Relaxed crystal structures

HfMoN2 (P63/mmc), relaxed in r2SCAN:
{"group": "P6_3/mmc", "cell": {"a": 2.911, "c": 11.796}, "sites": [["Hf", "2a", 0, 0, 0], ["Mo", "2b", 0, 0, 0.25], ["N", "4f", "1/3", "2/3", 0.1371]]}

Hf3N4 (Pnma), relaxed in r2SCAN:
{"group": "Pnma", "cell": {"a": 9.171, "b": 3.143, "c": 11.176}, "sites": [["Hf", "4c", 0.7485, 0.25, 0.6503], ["Hf", "4c", 0.4284, 0.25, 0.1123], ["Hf", "4c", 0.4072, 0.25, 0.6088], ["N", "4c", 0.2254, 0.25, 0.2004], ["N", "4c", 0.1529, 0.25, 0.4787], ["N", "4c", 0.4925, 0.25, 0.7906], ["N", "4c", 0.4246, 0.25, 0.4123]]}

CaHfN2 (P43212), relaxed in r2SCAN:
{"group": "P4_32_12", "cell": {"a": 4.782, "c": 9.347}, "sites": [["Ca", "4a", 0.7535, 0.7535, 0], ["Hf", "4a", 0.2748, 0.2748, 0], ["N", "8b", 0.2114, 0.2449, 0.2297]]}
